Relaxed structures from a DFT study of an adlayer of CN on Ir(111)

They can include metastable forms and reference structures, such as a clean host or a free molecule. Learned potentials proposed many of the starting structures, and made any amorphous part.

A slab (C12Ir96N12), relaxed in rev-vdW-DF2 with the first 64 atoms held:
120
Lattice="10.9144 0 0 -5.4572 9.4522 0 0 0 27.5" pbc="T T F"
Ir 1.364 0.788 6
Ir 4.093 0.788 6
Ir 6.822 0.788 6
Ir 9.55 0.788 6
Ir 0 3.151 6
Ir 2.729 3.151 6
Ir 5.457 3.151 6
Ir 8.186 3.151 6
Ir -1.364 5.514 6
Ir 1.364 5.514 6
Ir 4.093 5.514 6
Ir 6.822 5.514 6
Ir -2.729 7.877 6
Ir 0 7.877 6
Ir 2.729 7.877 6
Ir 5.457 7.877 6
Ir 0 0 8.228
Ir 2.729 0 8.228
Ir 5.457 0 8.228
Ir 8.186 0 8.228
Ir -1.364 2.363 8.228
Ir 1.364 2.363 8.228
Ir 4.093 2.363 8.228
Ir 6.822 2.363 8.228
Ir -2.729 4.726 8.228
Ir 0 4.726 8.228
Ir 2.729 4.726 8.228
Ir 5.457 4.726 8.228
Ir -4.093 7.089 8.228
Ir -1.364 7.089 8.228
Ir 1.364 7.089 8.228
Ir 4.093 7.089 8.228
Ir 0 1.575 10.456
Ir 2.729 1.575 10.456
Ir 5.457 1.575 10.456
Ir 8.186 1.575 10.456
Ir -1.364 3.938 10.456
Ir 1.364 3.938 10.456
Ir 4.093 3.938 10.456
Ir 6.822 3.938 10.456
Ir -2.729 6.301 10.456
Ir 0 6.301 10.456
Ir 2.729 6.301 10.456
Ir 5.457 6.301 10.456
Ir -4.093 8.665 10.456
Ir -1.364 8.665 10.456
Ir 1.364 8.665 10.456
Ir 4.093 8.665 10.456
Ir 1.364 0.788 12.684
Ir 4.093 0.788 12.684
Ir 6.822 0.788 12.684
Ir 9.55 0.788 12.684
Ir 0 3.151 12.684
Ir 2.729 3.151 12.684
Ir 5.457 3.151 12.684
Ir 8.186 3.151 12.684
Ir -1.364 5.514 12.684
Ir 1.364 5.514 12.684
Ir 4.093 5.514 12.684
Ir 6.822 5.514 12.684
Ir -2.729 7.877 12.684
Ir 0 7.877 12.684
Ir 2.729 7.877 12.684
Ir 5.457 7.877 12.684
Ir 0.005 -0.001 14.939
Ir 5.463 -0.001 14.939
Ir 1.372 2.342 14.898
Ir 4.099 2.344 14.896
Ir 6.83 2.341 14.898
Ir 9.557 2.344 14.896
Ir -2.726 4.721 14.88
Ir 0.005 4.718 14.905
Ir 2.731 4.721 14.881
Ir 5.462 4.718 14.905
Ir -4.084 7.102 14.932
Ir -1.362 7.101 14.929
Ir 1.374 7.102 14.932
Ir 4.096 7.101 14.929
Ir -2.723 9.449 14.933
Ir 2.735 9.448 14.933
Ir 0.016 1.524 17.11
Ir 5.473 1.525 17.109
Ir 2.741 1.56 17.146
Ir 8.199 1.56 17.146
Ir -1.351 3.942 17.133
Ir 1.378 3.937 17.13
Ir 4.106 3.942 17.133
Ir 6.835 3.936 17.129
Ir -2.722 6.329 17.096
Ir 0.009 6.307 17.142
Ir 2.735 6.329 17.096
Ir 5.467 6.307 17.142
Ir -4.085 8.658 17.185
Ir -1.351 8.656 17.188
Ir 1.372 8.658 17.186
Ir 4.106 8.656 17.188
C -0.015 3.18 18.534
C 5.442 3.18 18.537
C -2.714 4.706 18.52
C 2.744 4.707 18.521
C 2.748 1.792 19.08
C 8.215 1.793 19.081
C 5.467 6.049 19.075
C 0.005 6.053 19.076
C 4.107 8.649 19.118
C -4.075 8.65 19.117
C -1.346 8.657 19.118
C 1.383 8.654 19.117
N 0.02 2.203 19.274
N 5.478 2.206 19.281
N -2.726 5.682 19.271
N 2.732 5.683 19.273
N 2.754 2.083 20.221
N 8.233 2.084 20.221
N -0.01 5.742 20.212
N 5.459 5.732 20.209
N -4.074 8.643 20.299
N 4.107 8.643 20.301
N -1.339 8.663 20.3
N 1.383 8.654 20.299

A slab (C12Ir96N12), relaxed in rev-vdW-DF2 with the first 64 atoms held:
120
Lattice="10.9144 0 0 -5.4572 9.4522 0 0 0 27.5" pbc="T T F"
Ir 1.364 0.788 6
Ir 4.093 0.788 6
Ir 6.822 0.788 6
Ir 9.55 0.788 6
Ir 0 3.151 6
Ir 2.729 3.151 6
Ir 5.457 3.151 6
Ir 8.186 3.151 6
Ir -1.364 5.514 6
Ir 1.364 5.514 6
Ir 4.093 5.514 6
Ir 6.822 5.514 6
Ir -2.729 7.877 6
Ir 0 7.877 6
Ir 2.729 7.877 6
Ir 5.457 7.877 6
Ir 0 0 8.228
Ir 2.729 0 8.228
Ir 5.457 0 8.228
Ir 8.186 0 8.228
Ir -1.364 2.363 8.228
Ir 1.364 2.363 8.228
Ir 4.093 2.363 8.228
Ir 6.822 2.363 8.228
Ir -2.729 4.726 8.228
Ir 0 4.726 8.228
Ir 2.729 4.726 8.228
Ir 5.457 4.726 8.228
Ir -4.093 7.089 8.228
Ir -1.364 7.089 8.228
Ir 1.364 7.089 8.228
Ir 4.093 7.089 8.228
Ir 0 1.575 10.456
Ir 2.729 1.575 10.456
Ir 5.457 1.575 10.456
Ir 8.186 1.575 10.456
Ir -1.364 3.938 10.456
Ir 1.364 3.938 10.456
Ir 4.093 3.938 10.456
Ir 6.822 3.938 10.456
Ir -2.729 6.301 10.456
Ir 0 6.301 10.456
Ir 2.729 6.301 10.456
Ir 5.457 6.301 10.456
Ir -4.093 8.665 10.456
Ir -1.364 8.665 10.456
Ir 1.364 8.665 10.456
Ir 4.093 8.665 10.456
Ir 1.364 0.788 12.684
Ir 4.093 0.788 12.684
Ir 6.822 0.788 12.684
Ir 9.55 0.788 12.684
Ir 0 3.151 12.684
Ir 2.729 3.151 12.684
Ir 5.457 3.151 12.684
Ir 8.186 3.151 12.684
Ir -1.364 5.514 12.684
Ir 1.364 5.514 12.684
Ir 4.093 5.514 12.684
Ir 6.822 5.514 12.684
Ir -2.729 7.877 12.684
Ir 0 7.877 12.684
Ir 2.729 7.877 12.684
Ir 5.457 7.877 12.684
Ir 1.373 2.34 14.898
Ir 4.099 2.341 14.895
Ir 6.831 2.34 14.898
Ir 9.557 2.342 14.896
Ir 0.006 4.717 14.905
Ir 2.732 4.719 14.882
Ir 5.463 4.717 14.905
Ir 8.189 4.719 14.881
Ir -4.083 7.1 14.932
Ir -1.361 7.1 14.929
Ir 1.374 7.1 14.932
Ir 4.096 7.1 14.929
Ir -5.451 9.45 14.939
Ir -2.722 9.447 14.933
Ir 0.006 9.449 14.938
Ir 2.735 9.447 14.933
Ir 0.017 1.521 17.11
Ir 5.473 1.523 17.108
Ir 2.742 1.558 17.147
Ir 8.199 1.557 17.146
Ir -1.349 3.939 17.134
Ir 1.378 3.934 17.131
Ir 4.108 3.939 17.132
Ir 6.837 3.934 17.128
Ir -2.721 6.326 17.095
Ir 0.011 6.305 17.142
Ir 2.736 6.326 17.096
Ir 5.468 6.304 17.142
Ir -4.084 8.655 17.185
Ir -1.35 8.654 17.188
Ir 1.373 8.655 17.186
Ir 4.107 8.653 17.188
C -0.008 3.177 18.537
C 5.441 3.175 18.536
C -2.707 4.704 18.519
C 2.749 4.704 18.52
C 2.749 1.787 19.081
C 8.217 1.786 19.081
C 5.469 6.044 19.074
C 0.013 6.051 19.075
C -4.076 8.646 19.116
C -1.352 8.649 19.118
C 4.105 8.64 19.118
C 1.378 8.656 19.117
N 0.021 2.198 19.276
N 5.482 2.201 19.28
N -2.724 5.68 19.271
N 2.735 5.679 19.272
N 2.754 2.077 20.222
N 8.237 2.074 20.222
N 0.009 5.738 20.211
N 5.465 5.724 20.208
N -4.077 8.639 20.298
N -1.351 8.647 20.3
N 4.103 8.63 20.3
N 1.371 8.66 20.299

A slab (C12Ir96N12), relaxed in rev-vdW-DF2 with the first 64 atoms held:
120
Lattice="10.9144 0 0 -5.4572 9.4522 0 0 0 27.5" pbc="T T F"
Ir 1.364 0.788 6
Ir 4.093 0.788 6
Ir 6.822 0.788 6
Ir 9.55 0.788 6
Ir 0 3.151 6
Ir 2.729 3.151 6
Ir 5.457 3.151 6
Ir 8.186 3.151 6
Ir -1.364 5.514 6
Ir 1.364 5.514 6
Ir 4.093 5.514 6
Ir 6.822 5.514 6
Ir -2.729 7.877 6
Ir 0 7.877 6
Ir 2.729 7.877 6
Ir 5.457 7.877 6
Ir 0 0 8.228
Ir 2.729 0 8.228
Ir 5.457 0 8.228
Ir 8.186 0 8.228
Ir -1.364 2.363 8.228
Ir 1.364 2.363 8.228
Ir 4.093 2.363 8.228
Ir 6.822 2.363 8.228
Ir -2.729 4.726 8.228
Ir 0 4.726 8.228
Ir 2.729 4.726 8.228
Ir 5.457 4.726 8.228
Ir -4.093 7.089 8.228
Ir -1.364 7.089 8.228
Ir 1.364 7.089 8.228
Ir 4.093 7.089 8.228
Ir 0 1.575 10.456
Ir 2.729 1.575 10.456
Ir 5.457 1.575 10.456
Ir 8.186 1.575 10.456
Ir -1.364 3.938 10.456
Ir 1.364 3.938 10.456
Ir 4.093 3.938 10.456
Ir 6.822 3.938 10.456
Ir -2.729 6.301 10.456
Ir 0 6.301 10.456
Ir 2.729 6.301 10.456
Ir 5.457 6.301 10.456
Ir -4.093 8.665 10.456
Ir -1.364 8.665 10.456
Ir 1.364 8.665 10.456
Ir 4.093 8.665 10.456
Ir 1.364 0.788 12.684
Ir 4.093 0.788 12.684
Ir 6.822 0.788 12.684
Ir 9.55 0.788 12.684
Ir 0 3.151 12.684
Ir 2.729 3.151 12.684
Ir 5.457 3.151 12.684
Ir 8.186 3.151 12.684
Ir -1.364 5.514 12.684
Ir 1.364 5.514 12.684
Ir 4.093 5.514 12.684
Ir 6.822 5.514 12.684
Ir -2.729 7.877 12.684
Ir 0 7.877 12.684
Ir 2.729 7.877 12.684
Ir 5.457 7.877 12.684
Ir 5.463 0.001 14.938
Ir 1.374 2.341 14.9
Ir 4.1 2.34 14.901
Ir 6.83 2.339 14.903
Ir 9.557 2.343 14.898
Ir -2.724 4.721 14.877
Ir 0.004 4.721 14.905
Ir 2.732 4.72 14.878
Ir 5.464 4.716 14.897
Ir -4.084 7.103 14.928
Ir -1.359 7.107 14.934
Ir 1.372 7.107 14.936
Ir 4.097 7.102 14.926
Ir -2.719 9.449 14.936
Ir 2.732 9.45 14.937
Ir -5.452 9.451 14.94
Ir 0.013 1.514 17.114
Ir 5.465 1.611 17.148
Ir -1.347 3.94 17.136
Ir 1.372 3.935 17.134
Ir 4.114 3.924 17.081
Ir 6.827 3.922 17.08
Ir -2.721 6.329 17.095
Ir 0.008 6.312 17.148
Ir 2.733 6.327 17.092
Ir 5.467 6.269 17.13
Ir 2.747 1.562 17.157
Ir 8.188 1.563 17.155
Ir -4.089 8.649 17.184
Ir 4.108 8.646 17.186
Ir -1.349 8.663 17.186
Ir 1.369 8.667 17.185
C -0.002 3.178 18.518
C 2.756 4.678 18.493
C 8.196 4.679 18.499
C 5.478 2.131 19.029
C 5.466 5.949 19.049
C 2.654 1.788 19.085
C 8.305 1.782 19.082
C 0.012 6.055 19.081
C -4.08 8.609 19.114
C 4.111 8.606 19.115
C -1.353 8.661 19.117
C 1.385 8.663 19.116
N 2.768 5.652 19.249
N 0.014 2.184 19.255
N -2.756 5.654 19.253
N 5.485 2.523 20.142
N 8.436 2.049 20.223
N 2.54 2.06 20.226
N 0.007 5.738 20.215
N 5.456 5.657 20.192
N -4.084 8.579 20.296
N 4.117 8.576 20.298
N -1.356 8.664 20.299
N 1.391 8.664 20.298

A slab (C16Ir96N16), relaxed in rev-vdW-DF2 with the first 64 atoms held:
128
Lattice="10.9144 0 0 -5.4572 9.4522 0 0 0 27.5" pbc="T T F"
Ir 1.364 0.788 6
Ir 4.093 0.788 6
Ir 6.822 0.788 6
Ir 9.55 0.788 6
Ir 0 3.151 6
Ir 2.729 3.151 6
Ir 5.457 3.151 6
Ir 8.186 3.151 6
Ir -1.364 5.514 6
Ir 1.364 5.514 6
Ir 4.093 5.514 6
Ir 6.822 5.514 6
Ir -2.729 7.877 6
Ir 0 7.877 6
Ir 2.729 7.877 6
Ir 5.457 7.877 6
Ir 0 0 8.228
Ir 2.729 0 8.228
Ir 5.457 0 8.228
Ir 8.186 0 8.228
Ir -1.364 2.363 8.228
Ir 1.364 2.363 8.228
Ir 4.093 2.363 8.228
Ir 6.822 2.363 8.228
Ir -2.729 4.726 8.228
Ir 0 4.726 8.228
Ir 2.729 4.726 8.228
Ir 5.457 4.726 8.228
Ir -4.093 7.089 8.228
Ir -1.364 7.089 8.228
Ir 1.364 7.089 8.228
Ir 4.093 7.089 8.228
Ir 0 1.575 10.456
Ir 2.729 1.575 10.456
Ir 5.457 1.575 10.456
Ir 8.186 1.575 10.456
Ir -1.364 3.938 10.456
Ir 1.364 3.938 10.456
Ir 4.093 3.938 10.456
Ir 6.822 3.938 10.456
Ir -2.729 6.301 10.456
Ir 0 6.301 10.456
Ir 2.729 6.301 10.456
Ir 5.457 6.301 10.456
Ir -4.093 8.665 10.456
Ir -1.364 8.665 10.456
Ir 1.364 8.665 10.456
Ir 4.093 8.665 10.456
Ir 1.364 0.788 12.684
Ir 4.093 0.788 12.684
Ir 6.822 0.788 12.684
Ir 9.55 0.788 12.684
Ir 0 3.151 12.684
Ir 2.729 3.151 12.684
Ir 5.457 3.151 12.684
Ir 8.186 3.151 12.684
Ir -1.364 5.514 12.684
Ir 1.364 5.514 12.684
Ir 4.093 5.514 12.684
Ir 6.822 5.514 12.684
Ir -2.729 7.877 12.684
Ir 0 7.877 12.684
Ir 2.729 7.877 12.684
Ir 5.457 7.877 12.684
Ir -1.355 2.359 14.926
Ir 1.373 2.359 14.926
Ir 4.102 2.359 14.926
Ir 6.83 2.359 14.926
Ir -2.72 4.722 14.926
Ir 0.009 4.722 14.926
Ir 2.737 4.722 14.926
Ir 5.466 4.722 14.926
Ir -4.084 7.085 14.926
Ir -1.355 7.085 14.926
Ir 1.373 7.085 14.926
Ir 4.101 7.085 14.926
Ir -5.449 9.448 14.926
Ir -2.72 9.448 14.926
Ir 0.009 9.448 14.926
Ir 2.737 9.448 14.926
Ir 0.009 1.571 17.156
Ir 2.738 1.571 17.155
Ir 5.467 1.571 17.156
Ir 8.195 1.571 17.155
Ir -1.355 3.934 17.155
Ir 1.374 3.935 17.156
Ir 4.102 3.934 17.156
Ir 6.831 3.934 17.155
Ir -2.719 6.297 17.156
Ir 0.01 6.297 17.156
Ir 2.738 6.298 17.156
Ir 5.467 6.297 17.155
Ir -4.084 8.661 17.156
Ir -1.355 8.661 17.155
Ir 1.374 8.661 17.155
Ir 4.102 8.661 17.156
C 0.014 1.568 19.073
C 2.743 1.568 19.073
C 5.471 1.568 19.073
C 8.2 1.568 19.073
C -1.35 3.931 19.073
C 1.379 3.931 19.073
C 4.107 3.931 19.073
C 6.836 3.931 19.073
C -2.714 6.294 19.073
C 0.014 6.294 19.073
C 2.743 6.294 19.073
C 5.472 6.294 19.073
C -4.079 8.657 19.072
C -1.35 8.657 19.073
C 1.379 8.658 19.073
C 4.107 8.658 19.073
N 0.013 1.569 20.259
N 2.742 1.569 20.258
N 5.47 1.569 20.259
N 8.199 1.569 20.259
N -1.351 3.932 20.259
N 1.377 3.932 20.259
N 4.106 3.932 20.259
N 6.835 3.932 20.259
N -2.716 6.295 20.259
N 0.013 6.295 20.259
N 2.742 6.295 20.259
N 5.471 6.295 20.259
N -4.08 8.658 20.258
N -1.351 8.658 20.258
N 1.378 8.658 20.259
N 4.106 8.659 20.259

A slab (C16Ir96N16), relaxed in rev-vdW-DF2 with the first 64 atoms held:
128
Lattice="10.9144 0 0 -5.4572 9.4522 0 0 0 27.5" pbc="T T F"
Ir 1.364 0.788 6
Ir 4.093 0.788 6
Ir 6.822 0.788 6
Ir 9.55 0.788 6
Ir 0 3.151 6
Ir 2.729 3.151 6
Ir 5.457 3.151 6
Ir 8.186 3.151 6
Ir -1.364 5.514 6
Ir 1.364 5.514 6
Ir 4.093 5.514 6
Ir 6.822 5.514 6
Ir -2.729 7.877 6
Ir 0 7.877 6
Ir 2.729 7.877 6
Ir 5.457 7.877 6
Ir 0 0 8.228
Ir 2.729 0 8.228
Ir 5.457 0 8.228
Ir 8.186 0 8.228
Ir -1.364 2.363 8.228
Ir 1.364 2.363 8.228
Ir 4.093 2.363 8.228
Ir 6.822 2.363 8.228
Ir -2.729 4.726 8.228
Ir 0 4.726 8.228
Ir 2.729 4.726 8.228
Ir 5.457 4.726 8.228
Ir -4.093 7.089 8.228
Ir -1.364 7.089 8.228
Ir 1.364 7.089 8.228
Ir 4.093 7.089 8.228
Ir 0 1.575 10.456
Ir 2.729 1.575 10.456
Ir 5.457 1.575 10.456
Ir 8.186 1.575 10.456
Ir -1.364 3.938 10.456
Ir 1.364 3.938 10.456
Ir 4.093 3.938 10.456
Ir 6.822 3.938 10.456
Ir -2.729 6.301 10.456
Ir 0 6.301 10.456
Ir 2.729 6.301 10.456
Ir 5.457 6.301 10.456
Ir -4.093 8.665 10.456
Ir -1.364 8.665 10.456
Ir 1.364 8.665 10.456
Ir 4.093 8.665 10.456
Ir 1.364 0.788 12.684
Ir 4.093 0.788 12.684
Ir 6.822 0.788 12.684
Ir 9.55 0.788 12.684
Ir 0 3.151 12.684
Ir 2.729 3.151 12.684
Ir 5.457 3.151 12.684
Ir 8.186 3.151 12.684
Ir -1.364 5.514 12.684
Ir 1.364 5.514 12.684
Ir 4.093 5.514 12.684
Ir 6.822 5.514 12.684
Ir -2.729 7.877 12.684
Ir 0 7.877 12.684
Ir 2.729 7.877 12.684
Ir 5.457 7.877 12.684
Ir -1.357 2.352 14.917
Ir 1.371 2.352 14.917
Ir 4.1 2.352 14.917
Ir 6.828 2.352 14.917
Ir 0.002 4.718 14.929
Ir 2.73 4.718 14.929
Ir 5.459 4.718 14.929
Ir 8.188 4.718 14.929
Ir -1.36 7.079 14.913
Ir 1.369 7.079 14.913
Ir 4.097 7.079 14.913
Ir 6.826 7.079 14.913
Ir -2.723 9.439 14.909
Ir 0.005 9.439 14.908
Ir 2.734 9.439 14.908
Ir 5.463 9.439 14.908
Ir 0.023 1.525 17.147
Ir 2.752 1.526 17.147
Ir 5.48 1.525 17.147
Ir 8.209 1.526 17.147
Ir -2.726 6.33 17.144
Ir 0.003 6.33 17.144
Ir 2.732 6.33 17.144
Ir 5.46 6.33 17.144
Ir -1.349 3.925 17.234
Ir 1.38 3.925 17.234
Ir 4.108 3.925 17.234
Ir 6.837 3.925 17.235
Ir -4.078 8.653 17.152
Ir -1.349 8.654 17.152
Ir 1.379 8.654 17.152
Ir 4.108 8.654 17.152
C 0.003 3.916 18.788
C 2.732 3.918 18.789
C 5.462 3.917 18.788
C 8.189 3.918 18.789
C 0.064 1.456 19.068
C 2.792 1.458 19.067
C 5.521 1.456 19.068
C 8.249 1.458 19.067
C -2.755 6.376 19.065
C -0.026 6.374 19.065
C 2.703 6.376 19.065
C 5.431 6.374 19.065
C -4.073 8.645 19.067
C -1.345 8.645 19.067
C 1.384 8.645 19.067
C 4.112 8.645 19.067
N 0.016 3.926 19.991
N 2.745 3.929 19.992
N 5.474 3.927 19.992
N 8.205 3.929 19.992
N 0.102 1.438 20.253
N 2.83 1.441 20.252
N 5.558 1.438 20.253
N 8.287 1.44 20.253
N -2.794 6.394 20.251
N -0.065 6.39 20.251
N 2.663 6.395 20.251
N 5.392 6.391 20.251
N -4.074 8.637 20.254
N -1.345 8.637 20.254
N 1.383 8.637 20.254
N 4.112 8.637 20.254
